Relaxed structures from a DFT study of these cases:
- a 2-atom Ni cluster on monolayer WS2
- a single Ni adatom on monolayer WS2
- a 3-atom Ni cluster on monolayer WS2
- a 4-atom Ni cluster on monolayer WS2
- a 5-atom Ni cluster on monolayer WS2
- a 6-atom Ni cluster on monolayer WS2

They can include metastable forms and reference structures, such as a clean host or a free molecule. Learned potentials proposed many of the starting structures, and made any amorphous part.

A slab (NiS32W16), relaxed in r2SCAN+rVV10:
49
Lattice="12.6804 0 0 6.3402 10.9816 0 0 0 21.6" pbc="T T F"
S 1.587 0.917 1.994
S 4.753 0.917 1.994
S 7.925 0.918 1.992
S 11.096 0.918 1.992
S 3.17 3.657 1.994
S 6.339 3.66 1.998
S 9.51 3.664 2.009
S 12.681 3.66 1.998
S 4.758 6.405 1.992
S 7.928 6.404 2.009
S 11.092 6.404 2.01
S 14.263 6.404 1.992
S 6.343 9.151 1.993
S 9.51 9.152 1.998
S 12.678 9.15 1.993
S 15.85 9.151 1.991
W 0 0 3.555
W 3.17 0.002 3.561
W 6.341 0 3.554
W 9.51 0 3.554
W 1.587 2.745 3.562
W 4.754 2.745 3.562
W 7.916 2.742 3.564
W 11.104 2.742 3.564
W 3.17 5.491 3.553
W 6.333 5.485 3.564
W 9.51 5.491 3.552
W 12.688 5.485 3.564
W 4.755 8.236 3.555
W 7.927 8.246 3.564
W 11.094 8.246 3.564
W 14.265 8.236 3.555
S 1.584 0.914 5.122
S 4.756 0.914 5.121
S 7.923 0.907 5.12
S 11.097 0.907 5.12
S 3.17 3.662 5.121
S 6.337 3.658 5.129
S 12.684 3.658 5.129
S 4.746 6.407 5.12
S 14.275 6.407 5.12
S 6.334 9.158 5.12
S 9.51 9.156 5.129
S 12.686 9.158 5.12
S 15.85 9.152 5.116
S 9.51 3.596 5.172
S 7.869 6.438 5.172
S 11.151 6.438 5.172
Ni 9.511 5.491 6.074

A slab (NiS32W16), relaxed in PBEsol:
49
Lattice="12.5852 0 0 6.2926 10.8991 0 0 0 21.4378" pbc="T T F"
S 1.577 0.909 1.965
S 4.716 0.909 1.965
S 7.867 0.909 1.963
S 11.01 0.909 1.962
S 3.146 3.631 1.965
S 6.291 3.632 1.967
S 9.439 3.639 1.978
S 12.586 3.632 1.967
S 4.72 6.358 1.963
S 7.871 6.355 1.978
S 11.007 6.355 1.978
S 14.158 6.358 1.962
S 6.293 9.081 1.961
S 9.439 9.085 1.967
S 12.585 9.081 1.962
S 15.732 9.083 1.963
W 0 0 3.526
W 3.146 0.001 3.537
W 6.293 0 3.527
W 9.439 0 3.532
W 1.574 2.724 3.535
W 4.719 2.724 3.535
W 7.857 2.722 3.535
W 11.021 2.722 3.535
W 3.146 5.45 3.529
W 6.286 5.444 3.535
W 9.439 5.449 3.527
W 12.592 5.444 3.535
W 4.72 8.174 3.53
W 7.867 8.183 3.535
W 11.011 8.183 3.534
W 14.158 8.174 3.53
S 1.57 0.907 5.099
S 4.722 0.908 5.099
S 7.861 0.902 5.097
S 11.017 0.902 5.097
S 3.146 3.634 5.099
S 6.291 3.632 5.104
S 9.439 3.564 5.146
S 12.586 3.633 5.104
S 4.712 6.358 5.097
S 7.806 6.393 5.147
S 11.072 6.393 5.146
S 14.165 6.358 5.097
S 6.289 9.09 5.096
S 9.439 9.082 5.104
S 12.589 9.089 5.097
S 15.732 9.082 5.096
Ni 9.439 5.45 6.05

A slab (NiS32W16), relaxed in rev-vdW-DF2:
49
Lattice="12.6932 0 0 6.3466 10.9926 0 0 0 21.6218" pbc="T T F"
S 1.586 0.918 1.985
S 4.76 0.919 1.984
S 7.931 0.92 1.983
S 11.109 0.92 1.983
S 3.174 3.66 1.985
S 6.347 3.664 1.99
S 9.52 3.67 2.005
S 12.693 3.665 1.99
S 4.764 6.411 1.983
S 7.939 6.41 2.005
S 11.102 6.41 2.006
S 14.276 6.411 1.983
S 6.35 9.16 1.984
S 9.52 9.158 1.989
S 12.69 9.159 1.984
S 15.867 9.159 1.981
W 0 0 3.558
W 3.173 0.001 3.561
W 6.347 0 3.557
W 9.52 0 3.554
W 1.588 2.748 3.564
W 4.759 2.748 3.565
W 7.924 2.744 3.569
W 11.116 2.744 3.569
W 3.173 5.496 3.554
W 6.339 5.49 3.568
W 9.52 5.496 3.565
W 12.701 5.49 3.569
W 4.76 8.244 3.557
W 14.28 8.244 3.557
W 7.935 8.254 3.569
W 11.105 8.255 3.57
S 1.588 0.915 5.136
S 4.76 0.914 5.135
S 7.932 0.905 5.135
S 11.107 0.905 5.135
S 3.173 3.667 5.136
S 6.343 3.662 5.144
S 12.697 3.662 5.144
S 4.749 6.414 5.134
S 14.292 6.414 5.135
S 6.339 9.167 5.136
S 9.52 9.168 5.143
S 12.701 9.168 5.136
S 15.867 9.162 5.13
S 9.52 3.591 5.189
S 7.87 6.449 5.188
S 11.17 6.449 5.189
Ni 9.52 5.496 6.119

A slab (Ni2S32W16, net moment 2 μB), relaxed in r2SCAN+rVV10:
50
Lattice="12.6804 0 0 6.3402 10.9816 0 0 0 21.6" pbc="T T F"
S 1.585 0.92 1.993
S 4.756 0.915 1.991
S 7.924 0.916 1.99
S 11.096 0.92 1.994
S 3.17 3.662 1.996
S 6.341 3.659 1.99
S 9.512 3.662 1.996
S 12.681 3.68 2.023
S 4.751 6.404 1.994
S 7.93 6.404 1.994
S 11.112 6.397 2.023
S 14.249 6.397 2.023
S 9.515 9.149 1.993
S 15.847 9.148 1.994
S 6.34 9.152 1.994
S 12.681 9.15 1.996
W 3.17 0 3.552
W 6.339 0.002 3.555
W 9.508 0 3.552
W 12.68 0.002 3.555
W 1.596 2.745 3.562
W 4.757 2.744 3.555
W 7.923 2.744 3.555
W 11.083 2.746 3.561
W 3.174 5.48 3.562
W 6.339 5.489 3.552
W 9.505 5.48 3.562
W 12.679 5.49 3.596
W 7.926 8.235 3.555
W 11.101 8.246 3.562
W 14.258 8.245 3.562
W 17.433 8.235 3.555
S 1.59 0.908 5.117
S 4.756 0.916 5.116
S 7.924 0.916 5.115
S 11.091 0.909 5.116
S 3.179 3.655 5.127
S 6.341 3.659 5.115
S 9.503 3.656 5.127
S 4.763 6.405 5.117
S 7.917 6.406 5.116
S 6.341 9.151 5.114
S 9.507 9.159 5.117
S 12.68 9.162 5.127
S 15.854 9.159 5.116
S 12.681 3.591 5.174
S 11.036 6.442 5.174
S 14.325 6.44 5.174
Ni 12.681 5.49 6.221
Ni 12.686 5.486 8.398

A slab (Ni2S32W16), relaxed in r2SCAN+rVV10:
50
Lattice="12.6804 0 0 6.3402 10.9816 0 0 0 21.6" pbc="T T F"
S 1.588 0.919 1.988
S 4.758 0.913 1.986
S 7.925 0.914 2.004
S 11.094 0.916 2.011
S 3.165 3.662 1.99
S 6.341 3.661 1.986
S 9.511 3.66 2.005
S 12.677 3.662 2.005
S 4.751 6.409 1.99
S 7.928 6.404 1.988
S 11.096 6.408 1.996
S 14.261 6.408 1.994
S 6.339 9.146 1.988
S 9.514 9.148 1.988
S 12.678 9.15 1.996
S 15.848 9.153 2.004
W 3.173 0 3.55
W 4.754 2.746 3.548
W 11.095 2.754 3.547
W 6.339 5.492 3.549
W 15.843 10.978 3.547
W 1.59 2.742 3.562
W 7.918 2.75 3.562
W 9.512 5.501 3.562
W 12.678 5.498 3.564
W 15.849 5.492 3.555
W 4.76 8.233 3.561
W 7.927 8.234 3.551
W 11.095 8.237 3.562
W 14.258 8.235 3.562
W 6.362 10.969 3.558
W 12.672 10.975 3.562
S 1.6 0.911 5.12
S 4.747 0.918 5.115
S 3.178 3.661 5.117
S 6.325 3.668 5.115
S 4.758 6.399 5.117
S 7.919 6.411 5.116
S 11.093 6.41 5.128
S 14.267 6.406 5.123
S 6.35 9.14 5.12
S 9.508 9.153 5.116
S 12.677 9.151 5.127
S 7.871 0.945 5.164
S 11.173 0.87 5.188
S 9.458 3.693 5.164
S 12.726 3.689 5.173
S 15.848 9.098 5.172
Ni 9.518 0.028 6.101
Ni 11.074 2.725 6.101

A slab (Ni2S32W16, net moment 2 μB), relaxed in r2SCAN+rVV10:
50
Lattice="12.6804 0 0 6.3402 10.9816 0 0 0 21.6" pbc="T T F"
S 1.584 0.916 1.995
S 4.755 0.914 1.989
S 7.926 0.916 1.995
S 11.095 0.935 2.022
S 3.165 3.658 1.992
S 6.346 3.658 1.993
S 9.527 3.651 2.023
S 12.664 3.651 2.022
S 4.755 6.406 1.992
S 7.93 6.402 1.992
S 11.095 6.404 1.995
S 14.261 6.402 1.992
S 6.339 9.157 1.992
S 9.511 9.152 1.989
S 12.679 9.152 1.989
S 15.851 9.157 1.992
W 0.012 0.002 3.562
W 9.499 0.002 3.562
W 1.589 2.735 3.562
W 4.755 2.744 3.551
W 7.921 2.734 3.562
W 11.096 2.746 3.597
W 3.168 5.49 3.554
W 6.342 5.49 3.554
W 9.518 5.5 3.562
W 12.673 5.5 3.562
W 4.755 8.238 3.554
W 7.927 8.237 3.551
W 11.095 8.238 3.555
W 14.264 8.237 3.551
W 9.512 10.98 3.555
W 12.678 10.98 3.555
S 1.594 0.91 5.128
S 4.755 0.914 5.116
S 7.915 0.909 5.129
S 3.178 3.66 5.117
S 6.332 3.66 5.117
S 4.755 6.406 5.114
S 7.921 6.414 5.117
S 11.095 6.416 5.128
S 14.269 6.413 5.117
S 6.345 9.144 5.117
S 15.846 9.144 5.117
S 9.511 9.152 5.116
S 12.68 9.152 5.116
S 11.095 0.845 5.176
S 9.45 3.695 5.176
S 12.742 3.696 5.177
Ni 11.097 2.746 6.217
Ni 11.131 2.744 8.394

A slab (Ni2S32W16), relaxed in PBEsol:
50
Lattice="12.5852 0 0 6.2926 10.8991 0 0 0 21.4378" pbc="T T F"
S 1.58 0.914 1.955
S 4.72 0.91 1.958
S 7.868 0.906 1.973
S 11.008 0.911 1.981
S 3.144 3.636 1.962
S 6.289 3.634 1.957
S 9.441 3.633 1.973
S 12.582 3.634 1.974
S 4.715 6.36 1.962
S 7.866 6.356 1.956
S 11.013 6.359 1.965
S 14.157 6.36 1.966
S 6.29 9.074 1.955
S 9.443 9.082 1.958
S 12.585 9.079 1.965
S 15.728 9.084 1.975
W 3.148 0 3.525
W 1.577 2.722 3.534
W 4.718 2.725 3.527
W 7.859 2.729 3.533
W 11.011 2.734 3.522
W 6.291 5.45 3.524
W 9.44 5.46 3.533
W 12.582 5.457 3.535
W 15.73 5.451 3.533
W 4.724 8.172 3.535
W 7.866 8.172 3.523
W 11.011 8.175 3.535
W 14.151 8.173 3.538
W 6.315 10.886 3.525
W 12.577 10.892 3.533
W 15.724 10.895 3.522
S 1.583 0.905 5.095
S 4.713 0.908 5.094
S 7.807 0.94 5.139
S 3.151 3.632 5.097
S 6.282 3.641 5.093
S 9.382 3.667 5.139
S 12.634 3.664 5.148
S 4.724 6.353 5.096
S 7.861 6.364 5.093
S 11.01 6.36 5.103
S 14.157 6.357 5.102
S 15.73 9.025 5.149
S 6.302 9.075 5.095
S 9.435 9.083 5.093
S 12.58 9.084 5.103
S 11.097 0.859 5.159
Ni 9.446 0.028 6.076
Ni 10.991 2.705 6.075

A slab (Ni2S32W16), relaxed in rev-vdW-DF2:
50
Lattice="12.6932 0 0 6.3466 10.9926 0 0 0 21.6218" pbc="T T F"
S 1.587 0.922 1.978
S 4.766 0.912 1.975
S 7.935 0.915 2.001
S 11.104 0.917 2.012
S 3.164 3.666 1.978
S 6.351 3.664 1.975
S 9.522 3.662 2.001
S 12.689 3.664 2
S 4.756 6.417 1.979
S 7.937 6.41 1.977
S 11.108 6.413 1.987
S 14.274 6.414 1.984
S 6.344 9.157 1.979
S 9.524 9.156 1.977
S 12.691 9.162 1.986
S 15.866 9.166 1.998
W 3.175 0 3.548
W 4.758 2.749 3.545
W 1.592 2.745 3.567
W 7.925 2.753 3.569
W 11.106 2.758 3.561
W 6.345 5.497 3.55
W 9.521 5.508 3.565
W 12.691 5.504 3.568
W 15.865 5.497 3.555
W 4.765 8.242 3.565
W 7.934 8.242 3.552
W 11.106 8.245 3.564
W 14.272 8.243 3.564
W 6.37 10.979 3.564
W 12.684 10.986 3.567
W 15.858 10.988 3.561
S 1.606 0.911 5.135
S 4.747 0.922 5.128
S 3.186 3.665 5.13
S 6.326 3.673 5.129
S 4.763 6.403 5.131
S 7.926 6.419 5.13
S 11.104 6.417 5.142
S 14.284 6.413 5.138
S 6.358 9.147 5.136
S 9.517 9.165 5.129
S 12.69 9.158 5.142
S 7.871 0.949 5.182
S 11.19 0.867 5.204
S 9.461 3.702 5.181
S 12.747 3.698 5.189
S 15.863 9.096 5.188
Ni 9.523 0.022 6.146
Ni 11.088 2.734 6.146

A slab (Ni2S32W16, net moment 2 μB), relaxed in PBEsol:
50
Lattice="12.5852 0 0 6.2926 10.8991 0 0 0 21.4378" pbc="T T F"
S 1.57 0.91 1.963
S 4.72 0.908 1.954
S 7.868 0.91 1.962
S 11.012 0.934 1.996
S 3.139 3.63 1.961
S 6.3 3.631 1.961
S 9.461 3.62 1.996
S 12.564 3.621 1.996
S 4.72 6.358 1.961
S 7.872 6.353 1.962
S 11.012 6.354 1.963
S 14.152 6.353 1.96
S 6.292 9.09 1.962
S 9.439 9.083 1.955
S 12.585 9.083 1.954
S 15.733 9.09 1.96
W 0.012 0.004 3.538
W 9.427 0.003 3.535
W 1.576 2.712 3.537
W 4.72 2.723 3.522
W 7.863 2.713 3.536
W 6.295 5.448 3.527
W 15.729 5.448 3.526
W 9.447 5.457 3.538
W 12.576 5.459 3.536
W 7.868 8.175 3.524
W 11.012 8.177 3.524
W 14.157 8.175 3.521
W 17.305 8.177 3.527
W 9.441 10.898 3.524
W 12.583 10.897 3.524
W 11.013 2.725 3.582
S 1.586 0.901 5.107
S 4.719 0.906 5.09
S 7.854 0.901 5.104
S 3.156 3.632 5.094
S 6.284 3.632 5.094
S 4.719 6.358 5.091
S 7.862 6.366 5.095
S 11.012 6.372 5.106
S 14.163 6.367 5.093
S 6.298 9.075 5.095
S 9.442 9.084 5.091
S 12.583 9.083 5.09
S 15.726 9.075 5.093
S 11.011 0.831 5.16
S 9.372 3.671 5.162
S 12.652 3.672 5.158
Ni 11.018 2.725 6.22
Ni 11.07 2.72 8.372

A slab (Ni2S32W16, net moment 2 μB), relaxed in rev-vdW-DF2:
50
Lattice="12.6932 0 0 6.3466 10.9926 0 0 0 21.6218" pbc="T T F"
S 1.585 0.917 1.985
S 4.76 0.915 1.977
S 7.935 0.917 1.984
S 11.107 0.94 2.017
S 3.167 3.662 1.983
S 6.353 3.662 1.983
S 9.541 3.652 2.017
S 12.673 3.652 2.018
S 4.76 6.412 1.983
S 7.939 6.408 1.983
S 11.107 6.41 1.984
S 14.274 6.408 1.983
S 6.346 9.168 1.983
S 9.521 9.161 1.977
S 12.692 9.161 1.977
S 15.868 9.168 1.983
W 0.012 0.002 3.567
W 9.508 0.002 3.566
W 1.591 2.737 3.567
W 4.76 2.746 3.553
W 7.929 2.736 3.566
W 11.107 2.748 3.613
W 3.171 5.495 3.558
W 6.349 5.495 3.557
W 9.528 5.505 3.567
W 12.685 5.506 3.566
W 7.935 8.245 3.554
W 11.107 8.247 3.555
W 14.278 8.246 3.553
W 17.453 8.247 3.558
W 9.522 10.991 3.556
W 12.69 10.991 3.555
S 1.599 0.909 5.145
S 4.76 0.914 5.131
S 7.921 0.909 5.144
S 3.183 3.663 5.134
S 6.337 3.663 5.133
S 4.76 6.412 5.13
S 7.929 6.421 5.134
S 11.107 6.426 5.145
S 14.284 6.421 5.133
S 6.352 9.152 5.134
S 9.521 9.161 5.131
S 12.692 9.161 5.13
S 15.861 9.153 5.133
S 11.106 0.841 5.194
S 9.455 3.701 5.194
S 12.758 3.702 5.194
Ni 11.109 2.748 6.295
Ni 11.141 2.748 8.471

A slab (Ni3S32W16), relaxed in r2SCAN+rVV10:
51
Lattice="12.6804 0 0 6.3402 10.9816 0 0 0 21.6" pbc="T T F"
S 1.586 0.919 2.001
S 4.756 0.915 1.995
S 7.925 0.912 1.995
S 11.095 0.915 1.996
S 6.338 3.647 1.995
S 9.513 3.647 1.995
S 3.166 3.659 1.999
S 12.684 3.659 2.001
S 4.742 6.41 1.995
S 7.926 6.406 1.993
S 11.11 6.411 1.995
S 14.266 6.406 1.995
S 6.33 9.16 1.995
S 9.522 9.161 1.995
S 12.684 9.153 1.995
S 15.848 9.153 1.995
W 6.315 5.476 3.525
W 9.534 5.476 3.526
W 7.925 8.264 3.526
W 3.17 0.008 3.562
W 6.339 -0.001 3.559
W 9.509 -0.001 3.559
W 12.68 0.007 3.562
W 1.584 2.745 3.568
W 4.747 2.741 3.561
W 7.924 2.737 3.563
W 11.101 2.742 3.563
W 12.687 5.487 3.562
W 15.843 5.486 3.562
W 11.102 8.24 3.564
W 14.264 8.236 3.559
W 17.428 8.24 3.563
S 1.586 0.915 5.127
S 4.755 0.916 5.123
S 7.926 0.906 5.121
S 11.097 0.915 5.122
S 3.17 3.66 5.126
S 12.681 3.661 5.127
S 7.926 6.406 5.101
S 14.266 6.406 5.123
S 12.689 9.156 5.122
S 15.843 9.156 5.121
S 6.338 3.615 5.16
S 9.513 3.615 5.161
S 4.715 6.427 5.16
S 11.137 6.427 5.16
S 6.302 9.177 5.161
S 9.55 9.177 5.16
Ni 6.39 5.52 6.128
Ni 9.462 5.52 6.128
Ni 7.926 8.18 6.128

A slab (Ni3S32W16), relaxed in r2SCAN+rVV10:
51
Lattice="12.6804 0 0 6.3402 10.9816 0 0 0 21.6" pbc="T T F"
S 1.582 0.913 2.007
S 4.742 0.916 1.986
S 7.938 0.916 1.986
S 11.099 0.913 2.007
S 3.164 3.649 1.986
S 9.516 3.649 1.985
S 12.681 3.65 2.002
S 6.34 3.661 1.981
S 4.762 6.416 1.986
S 7.918 6.417 1.985
S 11.092 6.404 1.995
S 14.269 6.404 1.995
S 6.34 9.155 2.007
S 9.501 9.157 2.002
S 12.68 9.155 1.995
S 15.86 9.157 2.002
W 6.34 0.029 3.548
W 4.755 2.745 3.548
W 7.926 2.745 3.548
W 3.195 5.476 3.548
W 6.34 5.491 3.548
W 9.485 5.476 3.548
W 12.68 5.479 3.532
W 11.085 8.242 3.532
W 14.276 8.242 3.532
W 0 0 3.575
W 3.17 0.003 3.57
W 9.511 0.003 3.569
W 1.587 2.744 3.57
W 11.093 2.744 3.569
W 4.758 8.235 3.569
W 7.922 8.235 3.569
S 1.588 0.917 5.135
S 4.757 0.929 5.118
S 7.923 0.929 5.118
S 11.093 0.917 5.135
S 3.183 3.655 5.118
S 6.34 3.66 5.108
S 9.498 3.655 5.118
S 4.766 6.397 5.118
S 7.915 6.397 5.118
S 11.024 6.364 5.148
S 14.338 6.365 5.149
S 6.34 9.148 5.135
S 12.681 9.235 5.149
S 12.68 3.629 5.182
S 9.483 9.167 5.182
S 15.878 9.167 5.182
Ni 12.681 5.577 6.127
Ni 11.17 8.194 6.127
Ni 14.191 8.193 6.127

A slab (Ni3S32W16, net moment 2 μB), relaxed in r2SCAN+rVV10:
51
Lattice="12.6804 0 0 6.3402 10.9816 0 0 0 21.6" pbc="T T F"
S 1.59 0.908 2.016
S 4.756 0.906 2.022
S 7.92 0.908 2.016
S 11.096 0.907 1.99
S 3.173 3.648 2.004
S 6.337 3.647 2.004
S 9.488 3.669 1.971
S 12.703 3.668 1.971
S 4.754 6.399 1.989
S 7.92 6.41 1.983
S 11.095 6.418 1.982
S 14.272 6.41 1.983
S 6.339 9.151 2.001
S 9.514 9.162 2.003
S 12.676 9.162 2.003
S 15.851 9.151 2.002
W 11.095 2.788 3.516
W 9.507 5.497 3.541
W 12.684 5.497 3.54
W 4.755 2.74 3.576
W 7.93 2.746 3.568
W 14.261 2.746 3.568
W 3.169 5.487 3.555
W 6.341 5.487 3.553
W 4.755 8.223 3.56
W 7.936 8.232 3.555
W 11.095 8.238 3.562
W 14.255 8.232 3.555
W 6.346 10.978 3.552
W 9.508 10.974 3.585
W 12.683 10.974 3.586
W 15.845 10.978 3.552
S 4.755 0.913 5.146
S 11.095 1.018 5.096
S 3.166 3.666 5.127
S 6.344 3.666 5.127
S 9.519 3.678 5.107
S 12.672 3.679 5.107
S 4.756 6.388 5.119
S 7.93 6.4 5.114
S 11.096 6.401 5.108
S 14.259 6.4 5.114
S 9.51 9.137 5.135
S 12.68 9.137 5.135
S 1.599 0.933 5.197
S 7.911 0.933 5.197
S 6.343 9.095 5.152
S 15.847 9.094 5.151
Ni 15.993 10.973 6.193
Ni 18.878 10.97 6.192
Ni 17.437 10.664 8.01

A slab (Ni3S32W16), relaxed in PBEsol:
51
Lattice="12.5852 0 0 6.2926 10.8991 0 0 0 21.4378" pbc="T T F"
S 6.292 3.633 1.948
S 1.568 0.905 1.979
S 4.703 0.908 1.952
S 7.883 0.908 1.952
S 11.017 0.906 1.979
S 3.138 3.618 1.952
S 9.447 3.618 1.952
S 12.585 3.621 1.973
S 4.728 6.372 1.952
S 7.857 6.372 1.952
S 11.011 6.357 1.967
S 14.159 6.357 1.967
S 6.293 9.088 1.979
S 9.428 9.088 1.973
S 12.585 9.084 1.967
S 15.742 9.089 1.973
W 3.146 0.003 3.544
W 6.293 0.03 3.517
W 9.439 0.003 3.545
W 1.576 2.723 3.544
W 4.719 2.724 3.519
W 7.866 2.724 3.519
W 11.01 2.723 3.545
W 3.173 5.434 3.517
W 6.292 5.45 3.519
W 9.412 5.434 3.517
W 12.585 5.437 3.509
W 4.722 8.173 3.545
W 7.863 8.173 3.545
W 11.001 8.181 3.509
W 14.17 8.181 3.509
W 0 0 3.552
S 1.577 0.91 5.114
S 4.724 0.922 5.095
S 7.861 0.922 5.095
S 11.008 0.91 5.115
S 3.16 3.63 5.095
S 6.293 3.633 5.084
S 9.424 3.63 5.095
S 4.729 6.347 5.095
S 7.856 6.347 5.095
S 10.933 6.312 5.121
S 14.238 6.312 5.122
S 6.293 9.078 5.115
S 12.585 9.174 5.122
S 12.585 3.598 5.161
S 9.408 9.1 5.16
S 15.762 9.1 5.161
Ni 12.586 5.535 6.102
Ni 11.087 8.132 6.102
Ni 14.084 8.131 6.102

A slab (Ni3S32W16), relaxed in rev-vdW-DF2:
51
Lattice="12.6932 0 0 6.3466 10.9926 0 0 0 21.6218" pbc="T T F"
S 1.586 0.915 1.994
S 4.748 0.914 1.974
S 7.945 0.915 1.975
S 11.108 0.915 1.994
S 3.166 3.655 1.974
S 6.347 3.665 1.969
S 9.527 3.655 1.974
S 12.694 3.656 1.994
S 4.765 6.423 1.975
S 7.928 6.423 1.975
S 11.104 6.411 1.996
S 14.282 6.411 1.996
S 6.347 9.162 1.994
S 9.513 9.165 1.995
S 12.693 9.163 1.996
S 15.873 9.164 1.994
W 4.759 2.748 3.547
W 7.934 2.748 3.549
W 6.347 5.497 3.549
W 12.693 5.483 3.546
W 11.095 8.251 3.546
W 14.292 8.251 3.546
W 0 0 3.571
W 3.172 0.004 3.572
W 6.347 0.031 3.554
W 9.521 0.003 3.571
W 1.589 2.746 3.572
W 11.104 2.746 3.57
W 3.2 5.481 3.553
W 9.493 5.481 3.554
W 4.763 8.243 3.571
W 7.93 8.243 3.571
S 1.586 0.916 5.148
S 4.76 0.932 5.133
S 7.934 0.931 5.133
S 11.106 0.916 5.147
S 3.188 3.656 5.133
S 6.346 3.664 5.12
S 9.507 3.656 5.133
S 4.773 6.405 5.133
S 7.92 6.405 5.133
S 6.347 9.16 5.148
S 12.693 3.621 5.197
S 11.029 6.367 5.167
S 14.358 6.367 5.167
S 9.483 9.182 5.198
S 15.904 9.182 5.197
S 12.693 9.25 5.167
Ni 12.693 5.575 6.171
Ni 11.175 8.205 6.171
Ni 14.212 8.205 6.171

A slab (Ni3S32W16, net moment 1.7 μB), relaxed in PBEsol:
51
Lattice="12.5852 0 0 6.2926 10.8991 0 0 0 21.4378" pbc="T T F"
S 9.417 3.641 1.937
S 12.607 3.637 1.936
S 7.862 6.365 1.949
S 11.009 6.371 1.946
S 14.169 6.364 1.95
S 1.573 0.898 1.988
S 4.721 0.898 1.989
S 7.864 0.896 1.989
S 11.012 0.9 1.969
S 3.148 3.622 1.971
S 6.29 3.618 1.969
S 4.715 6.354 1.958
S 6.291 9.088 1.976
S 9.441 9.093 1.969
S 12.582 9.095 1.97
S 15.733 9.088 1.975
W 4.72 2.72 3.545
W 7.872 2.725 3.538
W 14.152 2.725 3.54
W 11.012 2.771 3.49
W 3.145 5.447 3.529
W 6.294 5.447 3.521
W 9.436 5.456 3.511
W 12.588 5.456 3.506
W 4.719 8.164 3.536
W 7.878 8.171 3.529
W 11.012 8.175 3.533
W 14.146 8.171 3.528
W 6.295 10.894 3.537
W 15.729 10.895 3.537
W 9.437 10.89 3.556
W 12.587 10.89 3.56
S 4.717 0.908 5.121
S 11.012 1.021 5.08
S 3.143 3.637 5.103
S 6.296 3.641 5.101
S 9.445 3.652 5.084
S 12.579 3.656 5.082
S 4.723 6.338 5.097
S 7.87 6.349 5.089
S 11.015 6.351 5.08
S 14.147 6.35 5.089
S 6.297 9.012 5.137
S 15.726 9.013 5.136
S 9.442 9.069 5.111
S 12.583 9.066 5.112
S 1.597 0.929 5.174
S 7.843 0.931 5.175
Ni 15.862 10.88 6.171
Ni 18.748 10.88 6.171
Ni 17.305 10.581 7.893

A slab (Ni3S32W16, net moment 2 μB), relaxed in rev-vdW-DF2:
51
Lattice="12.6932 0 0 6.3466 10.9926 0 0 0 21.6218" pbc="T T F"
S 1.585 0.905 2.012
S 4.759 0.907 2.011
S 7.935 0.906 2.012
S 11.107 0.904 1.992
S 3.176 3.651 1.993
S 6.344 3.652 1.994
S 9.497 3.671 1.957
S 12.716 3.672 1.958
S 4.761 6.41 1.981
S 7.925 6.418 1.971
S 11.108 6.424 1.968
S 14.286 6.418 1.971
S 6.343 9.167 1.999
S 9.523 9.172 1.989
S 12.69 9.171 1.989
S 15.87 9.167 1.999
W 11.107 2.793 3.514
W 9.517 5.502 3.539
W 12.696 5.502 3.541
W 4.76 2.743 3.578
W 7.94 2.749 3.57
W 14.273 2.749 3.57
W 3.172 5.494 3.555
W 6.348 5.494 3.558
W 4.76 8.234 3.568
W 7.947 8.241 3.556
W 11.107 8.245 3.562
W 14.267 8.241 3.557
W 6.349 10.988 3.572
W 9.519 10.982 3.587
W 12.694 10.982 3.586
W 15.864 10.988 3.572
S 11.107 1.028 5.12
S 3.169 3.671 5.141
S 6.351 3.67 5.142
S 9.53 3.685 5.121
S 12.684 3.683 5.121
S 4.759 6.393 5.137
S 7.943 6.406 5.128
S 11.106 6.407 5.119
S 14.272 6.405 5.128
S 9.522 9.144 5.149
S 12.691 9.145 5.149
S 1.613 0.938 5.213
S 4.761 0.913 5.159
S 7.907 0.937 5.212
S 6.354 9.088 5.176
S 15.859 9.089 5.176
Ni 15.999 10.972 6.245
Ni 18.908 10.972 6.245
Ni 17.453 10.674 7.999

A slab (Ni4S32W16), relaxed in r2SCAN+rVV10:
52
Lattice="12.6804 0 0 6.3402 10.9816 0 0 0 21.6" pbc="T T F"
S 1.585 0.916 1.993
S 4.759 0.899 1.993
S 7.925 0.89 1.993
S 11.091 0.905 1.989
S 3.157 3.672 1.993
S 6.337 3.659 1.982
S 9.528 3.663 1.987
S 12.69 3.67 1.992
S 4.733 6.419 1.993
S 7.936 6.42 1.987
S 11.104 6.411 2.007
S 14.259 6.408 2.008
S 12.679 9.144 2.008
S 15.845 9.148 2.006
S 6.329 9.153 1.99
S 9.523 9.154 1.992
W 4.728 2.73 3.519
W 7.943 2.722 3.514
W 11.12 2.733 3.55
W 6.329 5.518 3.514
W 9.518 5.495 3.534
W 14.261 2.742 3.559
W 12.68 5.489 3.575
W 15.843 5.497 3.57
W 11.093 8.237 3.575
W 14.262 8.234 3.573
W 17.432 8.239 3.569
W 7.927 8.263 3.55
W 9.505 10.98 3.558
W 12.683 10.972 3.571
W 15.851 10.977 3.568
W 19.018 10.98 3.554
S 1.584 0.914 5.118
S 11.105 0.909 5.119
S 9.574 3.613 5.149
S 6.338 3.659 5.075
S 12.685 3.654 5.124
S 14.262 6.409 5.136
S 7.915 6.485 5.149
S 12.681 9.146 5.136
S 6.34 9.163 5.119
S 9.507 9.16 5.124
S 15.851 9.152 5.132
S 4.752 0.872 5.16
S 7.925 0.89 5.171
S 3.132 3.68 5.16
S 4.733 6.418 5.171
S 11.115 6.417 5.186
Ni 4.807 2.775 6.123
Ni 9.419 5.438 6.133
Ni 7.896 2.842 6.153
Ni 6.409 5.417 6.153
